Relaxed structures from a DFT study of the etch step (*Si)SiF3 + HF(g) → *SiH + SiF4(g) (HF breaking the last Si-Si back bond; once the site has reacted with 2 HF) on Si(100)-(2×1), with one H on each dimer atom

They can include metastable forms and reference structures, such as a clean host or a free molecule. Learned potentials proposed many of the starting structures, and made any amorphous part.

A slab (F4H26Si56), relaxed in r2SCAN+rVV10 with the first 32 atoms held:
86
Lattice="10.8715 0 0 0 10.8715 0 0 0 25" pbc="T T F"
H 0.806 0.806 6.005
H 6.239 0.804 6
H 1.912 1.912 6.005
H 7.35 1.914 6
H 3.524 3.524 6.005
H 8.957 3.522 6
H 4.63 4.63 6.005
H 10.068 4.632 6
H 0.804 6.239 6
H 6.242 6.242 6.005
H 7.348 7.348 6.005
H 1.914 7.35 6
H 3.522 8.957 6
H 8.959 8.959 6.005
H 4.632 10.068 6
H 10.066 10.066 6.005
Si 0 0 6.928
Si 5.436 0 6.928
Si 2.718 2.718 6.928
Si 8.154 2.718 6.928
Si 0 5.436 6.928
Si 5.436 5.436 6.928
Si 2.718 8.154 6.928
Si 8.154 8.154 6.928
Si 4.077 1.359 8.287
Si 9.513 1.359 8.287
Si 1.359 4.077 8.287
Si 6.795 4.077 8.287
Si 4.077 6.795 8.287
Si 9.513 6.795 8.287
Si 1.359 9.513 8.287
Si 6.795 9.513 8.287
Si 8.13 0.022 9.64
Si 0 2.733 9.649
Si 5.452 2.691 9.645
Si 8.172 5.415 9.623
Si 2.692 5.459 9.645
Si 0.026 8.123 9.64
Si 5.413 8.168 9.642
Si 2.73 0.005 9.664
Si 4.085 4.092 10.922
Si 6.811 6.791 10.914
Si 9.526 9.516 10.903
Si 1.396 1.419 11
Si 9.498 4.067 11.032
Si 6.781 1.346 11.078
Si 1.352 6.782 11.089
Si 4.059 9.499 11.064
Si 5.475 5.408 12.228
Si 8.155 8.166 12.222
Si 0.018 10.86 12.227
Si 8.167 2.712 12.44
Si 2.785 2.806 12.361
Si 10.8 5.435 12.446
Si 2.71 8.148 12.482
Si 5.409 10.845 12.463
Si 9.533 1.224 13.678
Si 6.769 4.127 13.713
Si 4.226 6.749 13.659
Si 9.417 6.883 13.721
Si 6.842 9.416 13.71
Si 1.278 9.576 13.739
Si 4.032 1.402 13.767
Si 1.264 3.982 13.756
H 3.532 5.693 14.451
Si 0.422 2.104 14.913
Si 7.66 5.929 14.949
Si 10.334 8.674 14.946
Si 8.613 10.345 14.924
Si 2.202 0.492 14.956
Si 5.962 7.631 14.958
Si 5.443 2.747 15.073
Si 1.507 5.163 15.739
F 1.835 6.74 15.74
H 6.357 1.873 15.863
H 4.65 3.568 16.025
H 0.055 2.475 16.31
H 8.045 5.555 16.339
H 5.571 8.014 16.341
H 8.251 10.75 16.313
H 2.535 0.169 16.368
F 0.056 5.165 16.385
H 10.661 8.326 16.356
H 2.616 7.945 16.724
F 2.483 4.554 16.821
F 3.084 8.648 17.113

A slab (F4H26Si56), relaxed in r2SCAN+rVV10 with the first 32 atoms held:
86
Lattice="10.8715 0 0 0 10.8715 0 0 0 25" pbc="T T F"
H 0.806 0.806 6.005
H 6.239 0.804 6
H 1.912 1.912 6.005
H 7.35 1.914 6
H 3.524 3.524 6.005
H 8.957 3.522 6
H 4.63 4.63 6.005
H 10.068 4.632 6
H 0.804 6.239 6
H 6.242 6.242 6.005
H 7.348 7.348 6.005
H 1.914 7.35 6
H 3.522 8.957 6
H 8.959 8.959 6.005
H 4.632 10.068 6
H 10.066 10.066 6.005
Si 0 0 6.928
Si 5.436 0 6.928
Si 2.718 2.718 6.928
Si 8.154 2.718 6.928
Si 0 5.436 6.928
Si 5.436 5.436 6.928
Si 2.718 8.154 6.928
Si 8.154 8.154 6.928
Si 4.077 1.359 8.287
Si 9.513 1.359 8.287
Si 1.359 4.077 8.287
Si 6.795 4.077 8.287
Si 4.077 6.795 8.287
Si 9.513 6.795 8.287
Si 1.359 9.513 8.287
Si 6.795 9.513 8.287
Si 8.131 0.026 9.638
Si 5.456 2.692 9.644
Si 8.17 5.415 9.626
Si 2.694 5.455 9.644
Si 0.025 8.122 9.639
Si 5.414 8.165 9.642
Si 2.728 0.006 9.662
Si 10.869 2.734 9.651
Si 4.09 4.092 10.923
Si 6.806 6.787 10.92
Si 9.525 9.52 10.899
Si 1.394 1.419 11
Si 9.495 4.066 11.039
Si 6.794 1.359 11.08
Si 1.344 6.771 11.085
Si 4.059 9.499 11.057
Si 5.474 5.401 12.244
Si 8.155 8.17 12.215
Si 0.01 10.865 12.229
Si 2.79 2.804 12.357
Si 5.418 10.852 12.441
Si 8.173 2.721 12.465
Si 10.798 5.426 12.457
Si 2.703 8.14 12.462
Si 9.544 1.228 13.703
Si 6.77 4.134 13.749
Si 4.206 6.752 13.652
Si 9.41 6.889 13.72
Si 6.846 9.436 13.693
Si 1.272 9.557 13.716
Si 4.053 1.402 13.75
Si 1.272 3.968 13.763
H 3.516 5.72 14.478
Si 2.241 0.448 14.918
Si 0.475 2.063 14.914
Si 5.933 7.669 14.928
Si 10.332 8.676 14.946
Si 8.612 10.347 14.93
Si 7.631 5.977 14.953
Si 5.448 2.732 15.09
Si 1.495 5.16 15.743
F 1.75 6.727 15.741
H 6.349 1.836 15.867
H 4.635 3.531 16.045
H 2.582 0.086 16.325
H 0.207 2.399 16.338
H 5.527 8.06 16.309
H 8.24 10.739 16.319
F 0.023 5.072 16.398
H 7.998 5.701 16.367
H 10.657 8.332 16.357
F 8.714 3.265 16.509
H 9.421 3.866 16.583
F 2.459 4.554 16.838

A slab (F4H26Si56), relaxed in r2SCAN+rVV10 with the first 32 atoms held:
86
Lattice="10.8715 0 0 0 10.8715 0 0 0 25" pbc="T T F"
H 0.806 0.806 6.005
H 6.239 0.804 6
H 1.912 1.912 6.005
H 7.35 1.914 6
H 3.524 3.524 6.005
H 8.957 3.522 6
H 4.63 4.63 6.005
H 10.068 4.632 6
H 0.804 6.239 6
H 6.242 6.242 6.005
H 7.348 7.348 6.005
H 1.914 7.35 6
H 3.522 8.957 6
H 8.959 8.959 6.005
H 4.632 10.068 6
H 10.066 10.066 6.005
Si 0 0 6.928
Si 5.436 0 6.928
Si 2.718 2.718 6.928
Si 8.154 2.718 6.928
Si 0 5.436 6.928
Si 5.436 5.436 6.928
Si 2.718 8.154 6.928
Si 8.154 8.154 6.928
Si 4.077 1.359 8.287
Si 9.513 1.359 8.287
Si 1.359 4.077 8.287
Si 6.795 4.077 8.287
Si 4.077 6.795 8.287
Si 9.513 6.795 8.287
Si 1.359 9.513 8.287
Si 6.795 9.513 8.287
Si 8.13 0.022 9.64
Si -0.001 2.733 9.649
Si 5.452 2.69 9.645
Si 8.172 5.415 9.622
Si 2.692 5.459 9.645
Si 0.025 8.123 9.64
Si 5.413 8.168 9.642
Si 2.73 0.006 9.664
Si 4.086 4.092 10.922
Si 6.812 6.792 10.912
Si 9.525 9.516 10.905
Si 1.396 1.42 11
Si 9.497 4.066 11.033
Si 6.781 1.347 11.079
Si 1.351 6.781 11.089
Si 4.059 9.5 11.063
Si 5.476 5.409 12.225
Si 8.155 8.166 12.223
Si 0.018 10.86 12.228
Si 8.167 2.712 12.441
Si 2.785 2.806 12.362
Si 10.799 5.434 12.446
Si 2.71 8.147 12.479
Si 5.409 10.846 12.463
Si 9.534 1.224 13.68
Si 6.768 4.128 13.713
Si 4.224 6.748 13.654
Si 9.415 6.882 13.722
Si 6.841 9.416 13.711
Si 1.279 9.576 13.739
Si 4.031 1.402 13.768
Si 1.263 3.983 13.756
H 3.532 5.689 14.444
Si 0.422 2.106 14.917
Si 10.335 8.673 14.946
Si 8.613 10.345 14.926
Si 2.201 0.493 14.957
Si 7.657 5.93 14.952
Si 5.957 7.631 14.956
Si 5.438 2.752 15.074
Si 1.507 5.165 15.739
F 1.854 6.738 15.744
H 6.35 1.882 15.872
H 4.642 3.578 16.018
H 0.055 2.479 16.313
H 8.04 5.556 16.342
H 5.557 8.015 16.337
H 8.252 10.748 16.315
H 2.538 0.166 16.367
F 0.051 5.183 16.372
H 10.666 8.324 16.356
F 2.469 4.543 16.826
H 2.563 7.955 16.762
F 2.987 8.659 17.194
